Relaxed structures: amorphous SiO2/HfO2 with an oxide layer of 75% Yb and 25% Ca

Each slab has the added oxide between SiO2 below and HfO2 above. Learned potentials melted, quenched and relaxed it. DFT then relaxed only its middle, for up to 12 steps.

A slab (Ca2Hf24O107Si24Yb6), relaxed in r2SCAN:
163
Lattice="10.5 0 0 0 10.5 0 0 0 29" pbc="T T F"
O 4.413 2.258 5.344
O 3.94 5.146 5.394
O 2.058 3.404 5.533
O 4.41 7.723 5.648
O 5.436 10.142 5.736
O 2.868 0.084 5.805
O 1.858 6.798 5.803
Si 3.628 3.621 5.878
O 9.622 7.086 5.852
O 0.536 1.276 6.042
O 7.02 7.79 6.01
Si 4.308 0.776 6.093
Si 3.434 6.524 6.13
O 0.703 9.109 6.223
Si 5.616 8.594 6.299
O 10.113 3.799 6.374
Si 0.883 2.815 6.462
O 7.891 5.193 6.483
Si 0.564 7.515 6.48
Si 1.424 10.497 6.541
Si 8.194 6.815 6.604
Si 8.693 3.921 7.147
O 8.135 2.381 7.195
O 3.928 3.719 7.467
O 4.317 1.161 7.684
O 3.536 6.479 7.74
O 5.439 8.671 7.916
O 1.507 2.741 7.978
O 0.491 7.145 8.076
O 1.609 0.13 8.163
O 6.822 0.281 8.213
O 8.406 7.182 8.184
Si 4.563 2.6 8.421
Si 7.302 1.797 8.479
O 6.127 2.892 8.519
O 8.848 4.271 8.708
Si 1.221 1.483 8.965
Si 9.74 7.282 9.123
Si 6.03 9.64 9.066
Si 3.139 6.273 9.319
O 10.317 1.146 9.698
O 2.542 4.819 9.796
O 7.969 1.906 9.915
O 4.307 2.914 9.973
O 4.684 6.353 9.953
O 2.277 7.446 9.972
O 4.976 10.411 10.022
O 9.681 8.575 10.07
O 7.039 8.812 10.053
O 2.155 1.967 10.22
Si 9.534 4.531 10.177
O 9.773 6.112 10.227
O 0.387 3.789 10.595
Ca 5.948 4.402 10.559
Si 2.038 3.579 10.773
Si 8.345 8.898 10.999
O 8.282 4.13 11.168
Si 10.055 0.749 11.299
Yb 4.55 1.355 11.401
Si 7.964 2.511 11.43
O 8.679 10.379 11.447
Si 4.831 6.721 11.55
Yb 1.914 8.668 11.583
O 6.469 6.402 11.695
O 0.871 0.018 11.818
O 6.412 2.468 11.858
O 4.16 8.135 11.955
O 9.363 2.031 12.13
O 2.567 3.425 12.29
O 4.209 5.488 12.32
O 8.252 8.016 12.347
O 5.08 0.144 13.032
Si 7.353 6.839 13.04
O 1.017 7.624 13.133
O 8.217 5.881 13.988
Yb 4.543 8.586 14.012
Yb 3.224 4.839 14.053
O 6.173 7.256 14.074
O 2.564 9.623 14.088
Si 5.769 0.708 14.4
O 7.24 1.353 14.396
Si 1.778 8.201 14.449
O 3.001 7.113 14.699
O 5.014 4.391 15.011
O 10.478 0.861 15.084
Yb 2.076 1.274 15.069
O 4.548 1.617 15.069
O 5.841 9.75 15.173
Hf 8.86 2.157 15.444
O 2.213 3.399 15.42
O 10.018 3.74 15.547
Ca 9.821 6.663 15.47
O 0.723 8.522 15.615
Yb 6.654 5.717 15.788
O 7.33 3.363 16.155
Hf 5.454 2.962 16.408
O 8.649 9.012 16.447
Hf 10.372 10.005 16.767
Hf 0.953 4.096 16.915
O 5.899 7.494 16.884
Hf 6.773 9.302 16.865
O 1.714 0.688 17.075
O 6.134 0.786 17.116
O 1.141 6.043 17.067
O 8.434 6.002 17.072
O 9.043 1.183 17.214
O 5.522 4.864 17.454
O 2.088 3.264 18.297
O 9.874 3.723 18.299
O 0.458 8.872 18.308
O 4.881 2.591 18.367
O 3.317 7.959 18.457
Hf 1.469 7.307 18.703
O 5.93 9.215 18.737
Hf 5.121 7.323 18.802
Hf 1.915 1.491 18.936
Hf 8.738 5.354 18.852
Hf 5.479 0.693 18.969
Hf 8.854 2.119 19.044
O 7.495 3.656 19.254
Hf 5.518 4.25 19.299
O 0.065 1.067 19.515
O 6.866 6.066 19.524
O 3.565 0.593 19.572
O 7.315 0.909 19.604
O 4.04 5.702 19.567
O 0.017 6.105 19.553
O 1.893 2.155 21.174
O 5.394 2.153 21.172
O 8.895 2.153 21.172
O 1.893 7.406 21.182
O 5.393 7.404 21.177
O 8.898 7.403 21.18
O 1.896 4.88 21.374
O 5.394 4.879 21.373
O 8.897 4.878 21.372
O 1.896 10.128 21.371
O 5.396 10.127 21.369
O 8.9 10.127 21.372
Hf 0.147 0.743 21.659
Hf 3.646 0.743 21.657
Hf 7.148 0.741 21.656
Hf 0.146 5.994 21.666
Hf 3.645 5.994 21.665
Hf 7.147 5.992 21.663
Hf 1.895 3.406 22.76
Hf 5.395 3.404 22.758
Hf 8.896 3.404 22.758
Hf 1.896 8.659 22.764
Hf 5.396 8.657 22.761
Hf 8.898 8.656 22.762
O 0.143 2.111 23.131
O 3.648 2.112 23.128
O 7.146 2.112 23.126
O 0.144 7.361 23.14
O 3.651 7.363 23.137
O 7.143 7.364 23.131
O 0.146 4.551 23.188
O 3.644 4.552 23.188
O 7.146 4.552 23.186
O 0.148 9.803 23.187
O 3.645 9.805 23.184
O 7.148 9.805 23.183

A slab (Ca2Hf24O107Si24Yb6), relaxed in r2SCAN:
163
Lattice="10.5 0 0 0 10.5 0 0 0 29" pbc="T T F"
O 0.461 9.756 5.138
O 0.655 1.933 5.243
O 9.621 7.134 5.333
O 3.019 0.403 5.57
O 9.746 4.379 5.637
Si 1.363 0.512 5.747
Si 9.87 8.713 5.831
O 8.379 9.39 5.821
Si 10.28 2.947 6.228
O 5.738 10.232 6.25
Si 9.252 5.818 6.28
Si 4.124 10.233 6.628
O 7.651 5.815 6.686
O 3.642 8.702 6.688
O 8.962 2.128 6.766
O 4.944 6.432 6.764
Si 7.14 9.61 6.878
O 2.16 6.698 7.227
O 0.056 8.493 7.284
O 1.25 0.537 7.363
Si 3.674 7.267 7.399
O 0.745 3.134 7.543
Si 6.43 6.566 7.478
O 6.796 8.162 7.542
O 10.139 5.967 7.637
Si 0.728 7.141 7.879
O 7.773 0.113 7.991
O 4.055 0.388 8.121
Si 8.644 1.46 8.217
Si 0.999 1.764 8.4
O 10.053 1.331 9.039
O 7.799 2.583 9.048
O 6.143 5.999 9
O 3.961 7.389 8.994
O 0.721 7.498 9.447
O 2.161 1.756 9.471
Si 3.675 1.155 9.55
O 4.562 2.492 9.732
Si 4.932 6.404 9.923
O 9.018 9.33 10.333
O 4.184 5.05 10.427
Si 10.035 8.045 10.507
Si 7.798 2.85 10.658
O 9.112 6.716 10.747
O 3.751 0.33 10.948
Si 4.817 3.579 10.912
O 6.411 3.567 11.099
O 8.863 3.988 11.131
O 8.018 1.327 11.232
O 5.594 7.096 11.184
O 6.662 9.578 11.497
Si 8.188 10.211 11.498
O 0.584 8.455 11.633
Si 9.304 5.436 11.765
Ca 2.231 6.834 11.866
O 0.354 5.308 12.163
Si 5.812 8.361 12.157
O 4.153 3.242 12.331
O 4.229 8.751 12.354
Si 3.745 10.331 12.529
O 8.937 10.026 12.906
O 8.458 5.854 13.116
O 2.287 10.353 13.256
O 3.027 5.445 13.391
Yb 0.384 9.431 13.409
O 6.628 7.882 13.455
O 4.752 0.396 13.65
Si 3.514 3.931 13.675
O 1.202 7.365 13.827
O 2.122 3.219 14.079
Yb 0.93 5.029 14.202
Si 7.531 6.708 14.177
O 6.502 5.696 14.862
O 6.96 2.452 15.003
O 4.412 3.797 15.039
Yb 6.344 0.572 15.126
O 8.494 7.502 15.232
Si 1.711 7.635 15.354
O 3.135 8.303 15.489
Yb 2.988 10.381 15.547
O 0.607 8.941 15.615
O 0.194 3.723 15.776
Hf 6.279 4.022 15.858
O 1.303 6.279 16.118
Ca 2.467 3.072 16.343
O 8.038 10.337 16.313
O 4.676 0.78 16.398
O 1.442 1.011 16.397
O 8.196 4.423 16.504
Hf 9.307 8.843 16.479
Si 9.576 3.708 16.89
O 5.964 4.622 17.843
O 9.477 2.348 17.854
O 9.588 7.523 17.976
O 6.403 2.014 18.144
O 2.962 4.67 18.066
O 9.986 4.743 18.124
O 2.91 9.984 18.05
O 9.89 10.115 18.101
O 6.213 7.207 18.226
Yb 7.976 5.941 18.309
O 2.999 7.263 18.263
O 6.332 10.007 18.261
Hf 1.251 0.654 18.357
Hf 8.009 0.67 18.43
O 2.897 2.014 18.355
Yb 1.235 5.989 18.364
Hf 4.645 0.666 18.485
Hf 4.557 5.988 18.599
Hf 6.313 3.316 19.688
Hf 2.866 8.615 19.713
Hf 6.357 8.568 19.726
Hf 2.874 3.428 19.759
Hf 9.851 3.375 19.781
O 8.011 4.41 19.766
Hf 9.858 8.616 19.76
O 1.133 9.703 19.852
O 8.135 9.728 19.883
O 0.873 1.899 20.017
O 1.129 4.425 19.964
O 4.625 4.52 20.024
O 4.571 9.707 19.954
O 8.141 1.903 20.135
O 0.998 7.226 20.126
O 4.67 1.952 20.157
O 4.607 7.197 20.232
O 8.109 7.213 20.16
O 2.827 3.085 21.817
O 6.328 3.086 21.818
O 9.829 3.084 21.82
O 2.83 8.335 21.816
O 6.332 8.337 21.815
O 9.832 8.336 21.814
O 2.829 0.558 22.011
O 6.331 0.56 22.012
O 9.829 0.557 22.014
O 2.83 5.809 22.013
O 6.327 5.808 22.012
O 9.826 5.808 22.014
Hf 1.079 1.672 22.302
Hf 4.58 1.673 22.3
Hf 8.081 1.673 22.303
Hf 1.078 6.922 22.298
Hf 4.579 6.924 22.299
Hf 8.077 6.922 22.3
Hf 2.828 4.336 23.402
Hf 6.326 4.336 23.402
Hf 9.828 4.336 23.404
Hf 2.829 9.586 23.4
Hf 6.33 9.587 23.4
Hf 9.829 9.584 23.401
O 1.079 0.231 23.828
O 4.578 0.232 23.824
O 8.078 0.233 23.829
O 1.079 3.04 23.775
O 4.578 3.04 23.772
O 8.08 3.041 23.775
O 1.078 5.482 23.825
O 4.578 5.482 23.827
O 8.075 5.482 23.828
O 1.078 8.29 23.769
O 4.581 8.292 23.77
O 8.079 8.291 23.771

A slab (Ca2Hf24O107Si24Yb6), relaxed in r2SCAN:
163
Lattice="10.5 0 0 0 10.5 0 0 0 29" pbc="T T F"
O 3.448 8.718 5.162
O 0.634 7.739 5.317
O 6.03 9.548 5.292
O 8.596 8.468 5.651
O 4.009 0.845 5.758
O 7.993 0.663 5.923
Si 2.166 7.961 5.888
Si 4.506 9.771 5.873
O 9.42 3.087 6.042
O 9.349 5.873 6.134
O 2.666 6.396 6.114
Si 7.485 9.611 6.065
O 3.148 3.468 6.226
Si 9.773 7.464 6.206
O 10.472 0.589 6.308
Si 9.185 1.55 6.602
Si 3.411 1.947 6.821
Si 9.834 4.478 6.847
Si 2.521 4.906 6.822
O 0.948 4.583 6.996
O 1.863 9.152 7.002
Si 1.078 0.036 7.364
O 2.069 1.305 7.479
O 4.611 9.432 7.471
O 7.209 9.273 7.628
O 10.144 7.732 7.783
O 4.399 2.02 8.118
O 8.902 1.745 8.202
O 3.348 5.159 8.18
O 9.188 4.302 8.336
Si 5.838 8.989 8.426
O 0.243 10.16 8.704
O 5.655 7.423 8.814
Si 8.562 3.05 9.149
Si 10.314 8.609 9.142
O 7.014 3.554 9.368
Si 4.656 1.096 9.541
O 5.491 10.177 9.49
Si 3.478 5.109 9.774
O 0.942 7.69 10.024
O 8.978 8.551 10.011
O 4.492 3.971 10.268
O 1.953 5.109 10.343
O 3.243 1.064 10.363
Si 5.557 7.065 10.398
O 4.091 6.412 10.494
O 5.681 1.785 10.599
O 9.176 2.853 10.603
Si 5.963 3.351 10.574
O 6.867 6.316 10.879
Si 1.161 6.386 10.967
O 5.307 8.418 11.348
O 10.248 5.711 11.441
Yb 8.7 7.199 11.499
Si 2.517 1.307 11.818
O 1.417 2.476 11.914
O 1.698 10.356 11.97
Yb 10.228 3.585 12.113
O 6.462 3.783 12.063
O 1.979 6.791 12.339
O 10.134 8.595 12.595
Si 5.449 8.371 12.925
Si 0.846 9.556 13.023
O 3.528 1.498 13.076
O 6.99 7.731 13.107
Si 7.03 3.677 13.559
O 4.322 7.312 13.56
O 8.613 3.366 13.664
Si 2.675 7.291 13.67
O 5.399 9.618 13.911
O 9.011 6.626 13.992
O 1.985 8.738 14.051
O 6.668 5.213 14.242
O 0.112 10.378 14.232
Si 7.468 6.616 14.28
O 6.244 2.706 14.578
Yb 9.047 8.852 14.55
Yb 4.204 2.089 14.901
O 2.499 6.319 14.969
O 0.972 3.694 15.498
O 7.774 10.254 15.486
O 6.971 7.49 15.558
Ca 4.985 6.151 15.735
Ca 8.278 1.952 15.774
Hf 6.008 9.466 15.824
Yb 1.197 10.02 16.037
O 2.372 1.421 16.052
O 3.855 4.044 16.187
O 5.024 0.648 16.291
O 10.091 8.389 16.275
Si 1.077 2.338 16.407
Hf 2.147 5.058 16.398
O 10.409 1.252 16.467
O 4.544 8.187 16.574
O 8.753 3.005 17.862
O 1.202 3.172 17.876
O 0.863 5.924 17.9
O 3.383 5.97 17.891
O 1.164 9.182 18.013
O 6.207 2.525 18.085
O 5.957 6.123 18.144
Hf 10.183 7.702 18.117
O 6.304 9.536 18.054
O 8.826 6.044 18.159
Hf 5.048 0.847 18.29
Yb 4.755 4.177 18.429
Hf 9.892 4.396 18.54
Hf 4.809 7.884 18.512
O 3.641 2.164 18.681
O 3.805 9.831 18.825
O 8.711 8.25 19.308
O 8.562 0.833 19.607
Hf 7.575 2.574 19.576
Hf 2.207 6.021 19.646
Hf 7.343 6.042 19.614
Hf 2.072 2.663 19.718
Hf 2.1 9.419 19.71
Hf 7.497 9.72 19.732
O 3.27 4.349 19.947
O 3.34 7.654 19.885
O 8.614 4.336 20.049
O 1.308 0.803 20.097
O 6.029 0.813 20.133
O 0.764 4.322 20.123
O 6.142 4.352 20.104
O 0.801 7.68 20.064
O 6.189 7.813 20.133
O 2.026 2.567 21.784
O 7.276 2.557 21.785
O 2.029 6.055 21.779
O 7.278 6.059 21.782
O 2.028 9.558 21.783
O 7.279 9.553 21.785
O 4.751 2.556 21.978
O 9.999 2.561 21.976
O 4.753 6.056 21.975
O 10.002 6.059 21.972
O 4.752 9.555 21.975
O 10.004 9.562 21.978
Hf 0.617 0.812 22.268
Hf 5.867 0.806 22.269
Hf 0.619 4.31 22.265
Hf 5.868 4.308 22.268
Hf 0.619 7.808 22.263
Hf 5.871 7.806 22.268
Hf 3.282 2.558 23.367
Hf 8.533 2.558 23.368
Hf 3.283 6.056 23.364
Hf 8.536 6.057 23.366
Hf 3.284 9.555 23.366
Hf 8.534 9.556 23.367
O 1.99 0.813 23.737
O 7.239 0.807 23.738
O 1.991 4.313 23.741
O 7.242 4.31 23.738
O 1.992 7.807 23.735
O 7.243 7.808 23.742
O 4.43 0.804 23.791
O 9.68 0.809 23.793
O 4.433 4.306 23.792
O 9.683 4.308 23.791
O 4.432 7.805 23.792
O 9.684 7.806 23.788

A slab (Ca2Hf24O107Si24Yb6), relaxed in r2SCAN:
163
Lattice="10.5 0 0 0 10.5 0 0 0 29" pbc="T T F"
O 6.463 9.793 5.319
O 0.962 0.732 5.373
O 8.982 10.395 5.38
O 3.79 0.089 5.601
O 9.45 2.54 5.621
O 8.366 7.775 5.557
O 7.145 3.904 5.7
O 9.337 5.275 5.93
Si 7.912 9.303 5.898
Si 9.97 1.032 5.98
O 4.889 5.607 6.003
O 4.597 8.189 6.047
Si 2.286 0.317 6.237
O 4.737 3.018 6.243
Si 5.062 9.721 6.157
Si 8.681 3.822 6.268
Si 5.747 4.28 6.435
Si 9.066 6.73 6.612
Si 4.341 6.861 6.908
O 0.046 7.358 6.942
O 1.889 9.407 6.948
O 2.49 1.681 7.11
O 2.732 6.909 7.253
Si 3.699 2.698 7.433
Si 1.471 7.931 7.506
O 7.829 9.237 7.532
O 9.979 0.842 7.596
O 5.452 10.163 7.696
O 8.748 3.639 7.888
O 8.011 6.479 7.872
O 3.157 4.156 7.973
O 6.177 4.528 7.986
O 5.326 6.929 8.218
O 0.675 4.201 8.612
Si 6.609 5.971 8.592
Si 6.807 9.943 8.586
O 4.516 2.015 8.652
O 7.623 0.802 9.003
Si 9.262 0.771 9.033
O 1.335 8.238 9.134
Si 9.718 3.65 9.219
Si 2.139 4.343 9.206
O 9.748 9.875 9.687
O 9.854 2.066 9.792
O 6.88 8.857 9.764
O 2.474 3.074 10.144
O 2.382 5.69 10.093
Si 3.834 2.158 10.168
O 6.814 5.863 10.152
Si 0.294 8.836 10.278
O 9.296 4.372 10.54
O 3.101 0.792 10.707
Ca 3.562 8.546 10.65
O 10.098 7.603 11.028
O 4.85 2.896 11.175
O 5.144 9.838 11.212
O 1.251 9.649 11.319
Si 6.553 9.135 11.367
Si 2.217 5.746 11.742
Si 6.895 6.111 11.741
Si 2.147 0.377 11.958
O 6.32 7.607 11.989
O 0.646 5.389 12.121
O 7.794 9.878 12.094
O 2.53 7.239 12.229
Si 9.928 6.559 12.267
Ca 10.006 3.208 12.434
O 3.261 4.698 12.354
O 5.923 5.008 12.416
O 8.405 6.01 12.351
Si 4.704 3.923 12.458
O 1.357 1.458 12.816
O 3.071 9.903 12.924
O 10.288 7.227 13.692
O 4.681 3.12 13.806
O 5.775 10.164 13.81
Yb 1.752 8.097 14.135
Si 4.253 9.939 14.104
Hf 7.77 10.389 14.055
O 9.371 1.197 14.289
O 9.783 3.951 14.595
O 3.828 8.576 14.935
O 8.135 8.765 14.941
Yb 1.003 1.23 15.024
O 3.703 0.631 15.096
O 1.705 6.486 15.451
Yb 10.049 5.851 15.571
O 1.502 9.754 15.593
O 7.219 0.879 15.799
Yb 4.526 2.59 15.755
Yb 8.689 2.618 15.894
O 6.647 3.359 15.921
O 7.845 5.97 15.882
O 2.237 2.757 16.055
Hf 7.505 7.852 16.538
Yb 3.337 6.292 16.703
Hf 3.202 9.827 16.721
O 5.571 6.781 16.865
Hf 6.491 4.968 16.988
O 10.472 1.62 17.057
O 9.477 7.556 17.143
O 5.94 9.208 17.089
O 4.513 4.361 17.173
O 10.049 4.37 17.299
O 4.718 1.087 17.424
Hf 6.705 0.519 17.609
Hf 1.274 3.275 17.685
O 3.46 8.122 17.762
O 2.244 5.063 18.12
O 8.373 9.939 18.147
O 2.353 0.195 18.237
O 8.009 1.987 18.238
O 7.394 4.735 18.67
O 7.316 7.655 18.723
Hf 5.293 8.015 18.736
Hf 9.622 0.963 18.819
Hf 9.248 8.136 19.029
O 2.561 2.744 19.125
Hf 9.217 4.558 19.15
Hf 3.777 1.116 19.228
Hf 3.874 4.38 19.189
O 10.369 2.839 19.515
O 4.875 6.159 19.523
O 5.044 2.769 19.624
O 10.068 6.295 19.592
O 10.393 9.737 19.621
O 5.156 9.923 19.554
O 3.844 1.025 21.249
O 9.097 1.031 21.235
O 9.097 4.527 21.235
O 3.847 8.013 21.249
O 9.099 8.025 21.233
O 3.844 4.515 21.256
O 1.122 1.027 21.445
O 6.367 1.027 21.433
O 1.122 4.525 21.448
O 6.369 4.525 21.439
O 1.125 8.027 21.44
O 6.371 8.023 21.429
Hf 0.006 2.777 21.727
Hf 5.249 2.775 21.735
Hf 0.008 6.277 21.723
Hf 5.252 6.273 21.734
Hf 0.009 9.777 21.724
Hf 5.254 9.773 21.726
Hf 2.589 1.023 22.836
Hf 7.838 1.028 22.818
Hf 2.587 4.522 22.84
Hf 7.841 4.527 22.82
Hf 2.589 8.022 22.834
Hf 7.84 8.026 22.815
O 3.88 2.767 23.213
O 9.128 2.781 23.192
O 3.88 6.271 23.208
O 9.129 6.281 23.187
O 3.881 9.768 23.197
O 6.689 9.777 23.248
O 9.128 9.777 23.185
O 1.437 2.774 23.264
O 6.689 2.777 23.254
O 1.437 6.277 23.26
O 6.689 6.28 23.254
O 1.438 9.775 23.262

A slab (Ca2Hf24O107Si24Yb6), relaxed in r2SCAN:
163
Lattice="10.5 0 0 0 10.5 0 0 0 29" pbc="T T F"
O 3.967 4.629 5.148
O 3.258 1.998 5.384
O 1.226 3.705 5.44
O 4.621 7.228 5.481
Si 2.859 3.557 5.743
O 6.643 5.344 5.811
Si 5.016 5.669 5.895
O 6.356 9.007 6.146
O 9.648 1.973 6.212
O 9.304 4.615 6.191
O 8.404 7.239 6.249
O 3.869 9.921 6.2
Si 10.417 3.417 6.422
Si 4.815 8.59 6.415
O 8.76 9.915 6.373
Si 3.644 0.997 6.63
Si 8.084 5.656 6.576
Si 7.81 8.662 6.778
Si 8.967 0.831 7.161
O 5.014 1.647 7.219
O 2.965 3.715 7.355
O 4.716 5.544 7.473
O 7.546 1.38 7.719
O 2.458 1.23 7.772
O 0.539 3.223 7.941
O 4.599 8.04 7.945
O 2.336 6.853 8.129
O 8.011 5.58 8.205
Si 2.073 2.758 8.307
Si 6.07 1.26 8.366
Si 3.93 6.607 8.371
O 7.625 8.585 8.411
O 9.85 0.458 8.455
O 5.637 10.237 8.734
O 10.43 6.488 8.929
O 0.984 8.976 9.02
Si 1.24 7.398 9.189
O 5.898 2.516 9.359
Si 9.027 5.821 9.454
Si 10.452 10.092 9.66
O 2.507 2.816 9.85
O 4.16 6.356 9.954
Si 7.895 8.44 9.987
O 9.226 4.505 10.378
O 8.359 6.943 10.448
O 9.136 9.4 10.397
Si 5.508 10.003 10.418
O 1.781 7.187 10.731
O 0.681 0.417 10.777
O 6.52 8.78 10.759
Si 5.975 2.399 10.942
O 4.042 9.999 10.978
O 6.338 0.804 11.181
Si 3.116 6.366 11.207
Si 2.976 3.287 11.334
O 2.647 4.842 11.427
O 4.578 2.904 11.575
O 7.129 3.275 11.577
Si 8.667 3.827 11.769
Yb 2.34 0.368 11.97
O 9.467 2.608 12.366
O 2.285 2.462 12.503
O 3.737 6.919 12.578
O 8.411 5.112 12.767
Yb 8.363 0.84 12.953
O 5.846 5.41 13.136
Yb 9.62 6.938 13.24
O 8.478 9.196 13.343
O 1.683 10.229 13.724
Si 4.441 6.014 13.772
Si 7.258 5.301 13.989
O 0.448 5.614 13.992
O 3.584 4.7 14.111
O 6.815 1.296 14.153
Ca 5.31 3.108 14.159
Yb 1.612 3.884 14.466
O 7.718 6.768 14.53
O 9.815 0.328 14.725
Si 9.176 9.311 14.822
O 10.189 8.082 14.87
O 7.176 4.096 14.978
O 4.878 6.913 15.025
Si 1.03 0.385 15.057
O 1.338 1.936 15.249
Hf 6.386 7.962 15.795
O 8.087 9.253 16.044
O 5.335 9.562 16
Yb 6.365 1.003 16.2
Ca 0.79 6.703 16.23
O 1.228 9.812 16.237
O 4.931 2.552 16.268
O 1.707 4.668 16.401
O 6.532 7.678 17.743
O 6.857 2.433 17.933
O 6.611 4.975 17.932
O 9.899 5.247 17.88
O 2.827 7.915 17.913
O 3.015 0.101 17.999
O 9.99 2.71 17.996
Hf 5.013 3.631 17.997
O 10.111 7.939 17.951
O 9.973 10.477 18.046
Hf 1.161 3.899 18.123
O 6.681 10.339 18.066
O 3.029 3.015 18.205
Yb 4.672 9.309 18.198
Hf 1.32 9.449 18.203
Hf 8.338 3.989 18.397
Hf 8.419 9.289 18.359
O 4.505 5.477 19.044
O 1.417 5.519 19.325
Hf 6.42 6.46 19.406
Hf 3.045 1.425 19.506
Hf 10.036 6.618 19.471
Hf 3.008 6.761 19.526
Hf 6.6 1.236 19.608
Hf 10.06 1.366 19.552
O 1.301 0.28 19.762
O 4.8 0.295 19.762
O 8.245 5.474 19.777
O 8.348 0.174 19.892
O 5.008 2.787 19.853
O 4.831 7.888 19.926
O 8.266 7.957 19.877
O 1.218 2.767 19.98
O 8.319 2.757 20.012
O 1.249 8.009 19.989
O 3.052 1.593 21.621
O 6.549 1.595 21.619
O 10.047 1.593 21.616
O 3.051 6.843 21.619
O 6.545 6.844 21.621
O 10.05 6.842 21.617
O 3.053 4.12 21.812
O 6.546 4.121 21.814
O 10.051 4.118 21.812
O 3.052 9.37 21.813
O 6.548 9.371 21.811
O 10.049 9.37 21.812
Hf 1.302 3.004 22.099
Hf 4.799 3.003 22.104
Hf 8.298 3.004 22.101
Hf 1.3 8.255 22.098
Hf 4.8 8.253 22.102
Hf 8.299 8.255 22.101
Hf 3.052 0.339 23.204
Hf 6.55 0.34 23.203
Hf 10.051 0.342 23.201
Hf 3.051 5.59 23.203
Hf 6.549 5.589 23.205
Hf 10.051 5.59 23.2
O 1.296 1.635 23.573
O 4.803 1.634 23.579
O 8.302 1.634 23.576
O 1.303 4.442 23.627
O 4.798 4.439 23.634
O 8.299 4.44 23.627
O 1.297 6.884 23.57
O 4.8 6.883 23.577
O 8.301 6.881 23.571
O 1.302 9.694 23.625
O 4.801 9.691 23.63
O 8.299 9.692 23.627

A slab (Ca2Hf24O107Si24Yb6), relaxed in r2SCAN:
163
Lattice="10.5 0 0 0 10.5 0 0 0 29" pbc="T T F"
O 2.502 4.258 5.031
O 5.231 5.897 5.253
O 10.445 3.09 5.449
Si 3.899 4.96 5.68
O 7.493 2.953 5.874
O 7.966 6.501 5.909
Si 1.437 3.488 6.044
O 4.702 3.563 6.008
Si 9.06 3.06 6.389
Si 6.396 6.218 6.397
O 0.376 6.528 6.422
O 2.119 2.193 6.708
O 3.147 6.063 6.653
Si 6.14 3.351 6.757
Si 9.309 6.097 6.792
O 9.16 4.525 7.034
O 6.425 4.864 7.334
Si 1.668 5.991 7.343
O 5.918 7.503 7.252
O 9.197 1.808 7.423
O 1.319 4.409 7.404
O 5.834 2.175 7.827
O 5.696 10.062 7.991
O 3.481 0.656 8.072
O 9.209 6.753 8.241
Si 2.323 1.757 8.26
Si 6.169 8.598 8.412
Si 5.029 0.92 8.491
O 7.749 8.847 8.603
O 0.892 1.212 8.782
O 1.892 6.64 8.823
Si 9.854 1.72 8.905
O 2.957 2.749 9.421
Si 8.589 7.689 9.396
O 8.963 0.682 9.73
O 5.397 8.074 9.686
O 9.809 3.096 9.85
O 5.056 1.242 10.076
O 9.686 8.565 10.271
Si 2.185 6.645 10.39
O 7.797 6.919 10.533
Si 4.026 2.39 10.611
O 4.906 3.749 10.9
O 3.71 6.629 10.943
O 1.472 5.337 11.037
O 1.548 7.952 11.111
Si 4.725 7.954 11.115
O 7.705 4.035 11.183
Si 9.133 3.194 11.331
Si 0.042 8.201 11.601
O 4.008 9.265 11.624
Yb 8.585 10.463 11.593
Si 6.236 3.77 11.852
O 3.334 1.867 11.954
O 9.027 1.853 12.188
Si 0.514 5.404 12.343
O 10.055 6.752 12.262
O 5.715 7.573 12.349
O 9.994 4.162 12.364
O 6.325 2.305 12.457
Yb 7.503 6.462 12.56
O 10.226 9.379 12.634
O 6.027 4.926 12.944
O 6.819 10.313 13.027
Ca 3.798 5.586 13.258
Si 3.253 1.463 13.542
Si 6.387 1.246 13.644
Yb 4.712 9.278 13.585
O 1.411 5.347 13.657
O 2.677 10.482 13.81
O 4.815 1.091 14.093
O 2.586 2.744 14.221
O 3.665 7.544 14.31
O 7.925 7.435 14.368
Ca 0.92 9.542 14.707
O 7.275 1.71 14.89
Yb 0.864 3.705 14.999
O 0.113 1.35 15.345
O 5.699 8.612 15.823
O 9.335 3.612 16.113
Hf 7.665 8.173 16.091
Hf 8.678 1.753 16.21
Hf 4.039 7.524 16.236
O 1.844 7.908 16.284
O 1.493 5.264 16.418
O 9.793 6.848 16.486
O 8.731 9.89 16.496
O 4.594 5.759 16.629
Si 1.028 1.369 16.716
O 1.956 0.068 16.752
O 1.748 2.781 16.823
Si 0.864 6.744 16.799
O 7.421 6.93 17.696
Yb 9.015 5.097 17.8
O 10.364 1.287 17.884
O 7.776 1.464 17.975
Hf 2.083 4.342 18.236
O 3.695 8.262 18.195
O 3.841 3.181 18.273
O 7.293 4.016 18.377
Yb 5.332 4.78 18.405
O 0.983 6.504 18.453
O 0.189 3.902 18.627
O 0.26 9.184 18.578
O 6.962 9.446 18.605
Hf 2.279 9.761 18.556
Hf 8.957 10.267 18.599
O 4.21 0.176 18.718
O 3.317 5.596 19.219
Si 5.642 10.139 19.314
O 1.978 0.941 19.634
O 9.036 6.38 19.682
Hf 7.352 7.481 19.65
Hf 7.409 2.521 19.776
O 5.712 6.388 19.827
Hf 3.863 2.052 19.86
Hf 0.214 2.324 19.87
Hf 3.896 7.274 19.929
Hf 0.111 7.632 19.879
O 5.939 1.017 20.086
O 9.098 1.044 20.099
O 2.101 3.379 20.274
O 5.505 3.455 20.317
O 2.102 8.484 20.301
O 8.929 8.833 20.265
O 5.389 8.878 20.347
O 9.046 3.514 20.428
O 0.294 2.325 21.974
O 3.791 2.325 21.975
O 7.293 2.328 21.974
O 0.295 7.576 21.977
O 3.793 7.576 21.978
O 7.296 7.577 21.977
O 0.3 4.853 22.171
O 3.798 4.852 22.171
O 7.299 4.854 22.169
O 0.298 10.101 22.17
O 3.797 10.101 22.171
O 7.298 10.103 22.168
Hf 2.048 3.737 22.461
Hf 5.548 3.739 22.458
Hf 9.048 3.739 22.459
Hf 2.047 8.988 22.462
Hf 5.547 8.989 22.46
Hf 9.047 8.989 22.461
Hf 0.298 1.074 23.559
Hf 3.798 1.075 23.559
Hf 7.299 1.075 23.557
Hf 0.3 6.324 23.561
Hf 3.8 6.322 23.561
Hf 7.3 6.324 23.56
O 2.044 2.367 23.934
O 5.545 2.369 23.93
O 9.045 2.369 23.93
O 2.045 7.617 23.936
O 5.546 7.618 23.932
O 9.048 7.618 23.934
O 2.051 5.176 23.986
O 5.551 5.177 23.985
O 9.049 5.177 23.984
O 2.049 10.426 23.985
O 5.55 10.427 23.984
O 9.048 10.427 23.984
